Relaxed structures from a DFT study of the aqueous cleavage of the Ge-Ge bond of Ge(GeH3)2(OH)-GeH3 (a cluster model of germanium) by HF; 3 further explicit waters

They can include metastable forms and fragments. Learned potentials proposed many of the starting structures.

The reactants' complex (1 F, 4 Ge, 17 H and 4 O atoms, singlet), relaxed in B3LYP-D4 in a continuum of water:
26
pbc="F F F"
O -0.729 -0.555 -1.052
Ge -1.157 -0.384 0.772
Ge -1.198 -2.686 1.591
Ge -3.333 0.718 0.691
Ge 0.595 0.983 1.797
F -0.656 1.405 -2.359
O 1.715 2.457 -1.628
O 3.296 0.262 -1.169
O 1.577 -1.832 -1.362
H -0.698 0.498 -1.751
H -2.2 -3.523 0.772
H -1.627 -2.691 3.071
H 0.203 -3.319 1.473
H -3.205 2.094 0.009
H -3.852 0.914 2.128
H -4.339 -0.145 -0.097
H 0.576 2.416 1.227
H 1.985 0.364 1.553
H 0.343 1.055 3.317
H 0.127 -1.059 -1.193
H 0.834 2.116 -1.909
H 1.55 2.871 -0.766
H 3.534 0.303 -0.23
H 2.736 1.067 -1.319
H 1.68 -2.233 -2.238
H 2.243 -1.096 -1.328

The products' complex (1 F, 4 Ge, 17 H and 4 O atoms, singlet), relaxed in B3LYP-D4 in a continuum of water:
26
pbc="F F F"
O -0.914 -1.938 0.259
Ge 0.651 -1.652 -0.613
Ge 2.25 -0.501 0.848
Ge 0.093 -1.096 -2.933
Ge 0.48 2.653 -1.002
F 1.304 -3.354 -0.71
O -2.719 0.126 0.04
O -0.691 -1.336 2.916
O -1.41 1.229 2.211
H -2.52 0.627 -0.765
H 3.514 -0.163 0.04
H 2.601 -1.45 2.009
H 1.608 0.784 1.392
H 1.08 -0.038 -3.449
H -1.345 -0.554 -2.984
H 0.208 -2.38 -3.776
H -0.341 1.358 -1.055
H -0.049 3.642 -2.057
H 0.352 3.278 0.4
H -0.803 -1.831 1.24
H -2.103 -0.647 0.012
H 1.957 2.334 -1.288
H 0.225 -1.374 3.232
H -0.873 -0.376 2.761
H -1.903 0.934 1.406
H -0.651 1.723 1.864

An intermediate (1 F, 4 Ge, 17 H and 4 O atoms, singlet), relaxed in B3LYP-D4 in a continuum of water:
26
pbc="F F F"
O 0.823 0.272 -0.682
Ge -0.796 0.187 -1.515
Ge -1.271 2.459 -2.286
Ge -1.027 -1.913 -2.758
Ge 1.709 -2.648 0.539
F -1.916 -0.027 -0.066
O 1.951 0.009 3.168
O 0.945 1.654 1.448
O -1.586 1.885 1.858
H 1.149 -0.645 -0.401
H -2.75 2.533 -2.697
H -0.983 3.423 -1.123
H -0.364 2.768 -3.487
H -2.193 -1.758 -3.749
H 0.287 -2.168 -3.511
H -1.315 -3.042 -1.757
H 0.6 -3.767 0.802
H 2.067 -2.479 2.101
H 2.896 -3.68 0.265
H 1.408 -0.093 3.966
H -1.872 1.227 1.188
H 1.97 -0.883 2.759
H -0.042 1.814 1.671
H 1.324 1.018 2.155
H -1.944 2.734 1.552
H 0.93 1.121 0.559

An intermediate (1 F, 4 Ge, 17 H and 4 O atoms, singlet), relaxed in B3LYP-D4 in a continuum of water:
26
pbc="F F F"
O 0.524 -1.035 0.308
Ge -0.785 -0.642 1.605
Ge 0.494 -0.289 3.667
Ge -2.677 -2.092 1.037
Ge 1.944 1.826 -2.487
F -1.255 1.024 1.031
O -1.759 1.245 -1.72
O 2.636 0.361 0.421
O -0.321 -1.038 -2.072
H 1.397 -0.471 0.367
H -0.489 0.188 4.744
H 1.133 -1.632 4.044
H 1.555 0.777 3.358
H -3.068 -1.777 -0.413
H -2.204 -3.543 1.196
H -3.814 -1.764 2.013
H 2.606 2.679 -3.667
H 0.525 2.576 -2.583
H 1.494 0.622 -3.454
H -1.656 1.279 -0.749
H -1.055 1.833 -2.057
H -0.94 -0.261 -2.021
H 2.558 0.925 -0.406
H 2.555 0.983 1.164
H 0.199 -1.065 -0.688
H 0.405 -0.71 -2.637
